Relaxed point defects in Sr3Al2P4 (C2/c)

Each is one defect in a periodic cell, named by the atoms that it adds and removes. Nearby atoms may have rearranged, and its site needn't be the most stable one. Unless it was free, the lattice is the bulk crystal's, which may come from another functional.

One interstitial H atom (Al12HP24Sr18, charge +1), loosely relaxed in r2SCAN:
55
Lattice="0 10.1843 0 -6.7425 5.0922 6.6807 13.055 0 6.6809" pbc="T T T"
Sr -0.119 0.972 1.649
Al 2.694 8.822 2.742
P 4.37 4.25 2.85
P -2.236 9.374 2.791
H 2.361 1.593 2.862
Sr -1.711 6.405 2.973
Sr 5.041 1.316 3.079
P -1.634 3.253 3.202
P 4.977 8.337 3.178
P 1.483 6.896 3.49
Sr 1.467 3.83 3.649
Al 3.806 6.319 3.897
P 2.066 10.853 3.941
Al -2.816 11.423 3.89
Sr 6.525 4.122 5.01
Sr -0.227 9.123 4.998
P 10.911 0.808 6.129
Al 9.177 6.34 6.119
P 4.346 5.915 6.158
Al -4.022 6.345 6.157
P -2.294 10.968 6.164
Al 2.638 11.526 6.231
Sr 11.444 3.753 6.342
Sr -1.76 3.752 6.38
Sr 4.889 8.855 6.404
P 11.486 6.909 6.492
P 4.924 12.029 6.535
P -1.717 6.894 6.568
P 1.428 3.307 6.826
P 8.016 8.363 6.806
P -5.198 8.344 6.886
Sr -5.172 11.512 6.934
Sr 1.471 6.45 6.958
Sr 8.064 11.523 7.012
P 1.978 9.423 7.106
Al 3.754 3.876 7.22
P 8.599 4.291 7.213
Al 10.315 8.927 7.18
P -4.639 14.481 7.226
Al -2.892 8.917 7.252
Sr -0.203 11.15 8.342
Sr 6.434 6.08 8.353
Al 2.521 8.958 9.417
Al 9.11 3.831 9.493
P 4.264 4.305 9.491
P 4.82 8.38 9.821
Sr 4.803 11.537 9.769
P 1.358 6.938 10.123
P 7.941 12.003 10.194
Sr 7.968 8.837 10.311
Sr 1.405 13.943 10.29
Al 3.659 6.362 10.53
P 1.917 10.987 10.509
P 8.518 5.885 10.562
Sr 6.346 14.303 11.68

One interstitial H atom (Al12HP24Sr18, charge -1), loosely relaxed in r2SCAN:
55
Lattice="0 10.1843 0 -6.7425 5.0922 6.6807 13.055 0 6.6809" pbc="T T T"
Sr -0.027 0.991 1.669
H 3.203 2.337 1.69
Al 2.661 8.929 2.824
P -2.191 9.394 2.798
Sr 4.839 1.358 2.908
P 4.482 4.382 2.85
Sr -1.634 6.431 3.095
P -1.622 3.264 3.16
P 4.987 8.411 3.212
Sr 1.658 3.674 3.414
P 1.526 6.904 3.504
Al 3.844 6.385 3.905
P 2.026 10.93 3.944
Al -2.786 11.431 3.909
Sr 6.493 4.088 5.006
Sr -0.142 9.199 5.036
Al 9.183 6.357 6.143
P 10.932 0.81 6.152
P 4.353 5.921 6.184
Al -4.009 6.392 6.17
P -2.299 10.934 6.182
Al 2.584 11.441 6.174
Sr -1.73 3.722 6.323
Sr 11.453 3.762 6.364
P -1.653 6.863 6.378
Sr 4.855 8.882 6.378
P 11.495 6.92 6.525
P 4.894 12.008 6.573
P -5.285 8.458 6.661
P 1.44 3.295 6.811
P 8.025 8.385 6.826
Sr 1.441 6.42 6.895
Sr -5.118 11.521 6.97
Sr 8.063 11.537 6.973
Al 3.74 3.854 7.23
P 8.579 4.302 7.202
Al 10.339 8.939 7.21
P 1.979 9.381 7.228
P -4.581 14.505 7.224
Al -2.958 8.763 7.35
Sr -0.176 11.208 8.343
Sr 6.428 6.09 8.372
Al 9.128 3.852 9.471
P 4.265 4.301 9.512
Al 2.507 8.932 9.483
Sr 4.788 11.529 9.763
P 4.819 8.375 9.857
P 1.35 6.911 10.167
P 7.959 12.02 10.173
Sr 7.988 8.861 10.255
Sr 1.373 13.968 10.287
P 8.534 5.894 10.55
Al 3.656 6.353 10.56
P 1.915 10.995 10.55
Sr 6.381 14.316 11.697

One interstitial H atom (Al12HP24Sr18, atomic moments summing to 0.3 μB), relaxed in r2SCAN:
55
Lattice="0 10.1843 0 -6.7425 5.0922 6.6807 13.055 0 6.6809" pbc="T T T"
H 1.928 2.509 1.57
Sr -0.024 0.976 1.685
P 4.429 4.287 2.822
Al 2.688 8.936 2.796
P -2.182 9.389 2.813
Sr -1.629 6.432 3.027
Sr 4.94 1.335 3.078
P -1.596 3.28 3.19
P 4.995 8.366 3.182
P 1.517 6.918 3.468
Sr 1.562 3.757 3.689
Al 3.82 6.351 3.865
P 2.091 10.97 3.902
Al -2.782 11.443 3.877
Sr 6.525 4.109 5.011
Sr -0.064 9.194 5
P 10.958 0.817 6.149
P 4.337 5.883 6.139
Al -3.963 6.304 6.102
Al 9.214 6.357 6.137
P -2.243 10.981 6.145
Al 2.607 11.429 6.171
Sr -1.706 3.738 6.397
Sr 11.541 3.771 6.352
Sr 4.872 8.845 6.393
P -1.678 6.9 6.529
P 11.517 6.931 6.51
P 4.916 11.994 6.543
P 8.043 8.384 6.83
P 1.443 3.277 6.858
P -5.132 8.343 6.931
Sr -5.141 11.489 6.9
Sr 8.085 11.549 6.942
Sr 1.481 6.433 6.998
Al 3.758 3.83 7.224
P 8.639 4.303 7.189
Al -2.776 8.948 7.225
Al 10.358 8.947 7.206
P 1.995 9.373 7.215
P -4.582 14.475 7.202
Sr 6.431 6.06 8.327
Sr -0.156 11.167 8.356
Al 9.158 3.863 9.462
P 4.28 4.291 9.499
Al 2.53 8.93 9.481
P 4.834 8.353 9.831
Sr 4.832 11.517 9.791
P 1.364 6.909 10.188
Sr 7.973 8.885 10.15
P 7.985 12.041 10.151
Sr 1.406 13.939 10.293
P 8.544 5.928 10.52
P 1.941 10.988 10.541
Al 3.677 6.344 10.557
Sr 6.397 14.316 11.687
